Relaxed surfaces of CoLiAl2 (Fm-3m)

Miller indices refer to the conventional cell with roughly a = 5.9 Å. A slab's termination, or an adsorbate's site, needn't be the most stable one. Unless it was free, the lattice is the bulk crystal's, which may come from another functional.

A (111) slab (16 Al, 8 Co and 8 Li atoms), relaxed in RPBE:
32
Lattice="4.1794 0 0 0 7.239 0 0 0 27.7099" pbc="T T F"
Li 0 4.805 6.808
Al 0 2.305 7.955
Al 2.09 6.155 7.974
Co 2.09 3.655 8.704
Co 0 7.211 8.852
Al 2.09 1.238 9.47
Al 0 4.805 9.546
Li 0 2.389 10.475
Li 2.09 6.056 10.48
Al 2.09 3.616 11.241
Al 0 0.001 11.32
Co 2.09 1.211 12.169
Co 0 4.822 12.155
Al 0 2.408 13
Al 2.09 6.039 13.005
Li 2.09 3.621 13.821
Li 0 7.238 13.889
Al 2.09 1.212 14.71
Al 0 4.82 14.705
Co 0 2.408 15.541
Co 2.09 6.037 15.555
Al 2.09 3.618 16.39
Al 0 0.003 16.469
Li 2.09 1.231 17.234
Li 0 4.803 17.23
Al 0 2.382 18.24
Al 2.09 6.054 18.164
Co 2.09 3.648 18.858
Co 0 7.204 19.006
Al 0 4.704 19.736
Al 2.09 1.314 19.755
Li 2.09 6.054 20.902

A (111) slab with H added as an adsorbate (32 Al, 16 Co, 1 H and 16 Li atoms), relaxed in RPBE with the first 50 atoms held:
65
Lattice="4.1794 7.239 0 -4.1794 7.239 0 0 0 27.7099" pbc="T T F"
Li 0 4.805 5.558
Li 0 12.044 5.558
Al 0 2.305 6.705
Al -2.09 6.155 6.724
Al 2.09 6.155 6.724
Al 0 9.544 6.705
Co -2.09 3.655 7.454
Co 2.09 3.655 7.454
Co 0 7.211 7.602
Co 0 14.45 7.602
Al -2.09 8.477 8.22
Al 2.09 8.477 8.22
Al 0 4.805 8.296
Al 0 12.044 8.296
Li 0 2.389 9.225
Li -2.09 6.056 9.23
Li 2.09 6.056 9.23
Li 0 9.628 9.225
Al -2.09 10.855 9.991
Al 2.09 10.855 9.991
Al 0 0.001 10.07
Al 0 7.24 10.07
Co 0 4.822 10.905
Co -2.09 8.45 10.919
Co 2.09 8.45 10.919
Co 0 12.061 10.905
Al 0 2.408 11.75
Al 0 9.647 11.75
Al -2.09 6.039 11.755
Al 2.09 6.039 11.755
Li 0 -0.001 12.639
Li -2.09 3.621 12.571
Li 2.09 3.621 12.571
Li 0 7.238 12.639
Al 0 4.82 13.455
Al -2.09 8.451 13.46
Al 2.09 8.451 13.46
Al 0 12.058 13.455
Co 0 2.408 14.291
Co -2.09 6.037 14.305
Co 2.09 6.037 14.305
Co 0 9.647 14.291
Al -2.09 3.618 15.14
Al 2.09 3.618 15.14
Al 0 0.003 15.219
Al 0 7.242 15.219
Li 0 4.803 15.98
Li -2.09 8.47 15.984
Li 2.09 8.47 15.984
Li 0 12.042 15.98
Al -2.093 6.055 16.896
Al 2.093 6.055 16.887
Al 0.002 2.378 16.984
Al -0.012 9.629 17.002
Co -2.082 3.636 17.611
Co 2.078 3.664 17.732
Co 0.006 7.192 17.767
Co 0.003 14.435 17.773
Al -0.047 4.736 18.47
Al -2.086 8.505 18.488
Al 2.086 8.536 18.5
Al 0.052 11.972 18.461
H 1.575 3.957 19.23
Li 2.082 5.985 19.609
Li -2.085 6.058 19.664

A (111) slab with H added as an adsorbate (32 Al, 16 Co, 1 H and 16 Li atoms), relaxed in RPBE with the first 50 atoms held:
65
Lattice="4.1794 7.239 0 -4.1794 7.239 0 0 0 27.7099" pbc="T T F"
Li 0 4.805 5.558
Li 0 12.044 5.558
Al 0 2.305 6.705
Al -2.09 6.155 6.724
Al 2.09 6.155 6.724
Al 0 9.544 6.705
Co -2.09 3.655 7.454
Co 2.09 3.655 7.454
Co 0 7.211 7.602
Co 0 14.45 7.602
Al -2.09 8.477 8.22
Al 2.09 8.477 8.22
Al 0 4.805 8.296
Al 0 12.044 8.296
Li 0 2.389 9.225
Li -2.09 6.056 9.23
Li 2.09 6.056 9.23
Li 0 9.628 9.225
Al -2.09 10.855 9.991
Al 2.09 10.855 9.991
Al 0 0.001 10.07
Al 0 7.24 10.07
Co 0 4.822 10.905
Co -2.09 8.45 10.919
Co 2.09 8.45 10.919
Co 0 12.061 10.905
Al 0 2.408 11.75
Al 0 9.647 11.75
Al -2.09 6.039 11.755
Al 2.09 6.039 11.755
Li 0 -0.001 12.639
Li -2.09 3.621 12.571
Li 2.09 3.621 12.571
Li 0 7.238 12.639
Al 0 4.82 13.455
Al -2.09 8.451 13.46
Al 2.09 8.451 13.46
Al 0 12.058 13.455
Co 0 2.408 14.291
Co -2.09 6.037 14.305
Co 2.09 6.037 14.305
Co 0 9.647 14.291
Al -2.09 3.618 15.14
Al 2.09 3.618 15.14
Al 0 0.003 15.219
Al 0 7.242 15.219
Li 0 4.803 15.98
Li -2.09 8.47 15.984
Li 2.09 8.47 15.984
Li 0 12.042 15.98
Al 0 2.37 17.011
Al -2.085 6.05 16.971
Al 2.085 6.05 16.971
Al 0 9.643 16.991
Co -2.094 3.64 17.588
Co 2.094 3.64 17.588
Co 0 7.258 17.667
Co 0 14.444 17.766
Al 0 4.636 18.497
Al -2.083 8.547 18.495
Al 2.083 8.547 18.495
Al 0 11.976 18.487
Li -1.885 5.992 19.735
Li 1.885 5.992 19.735
H 0 5.212 20.107
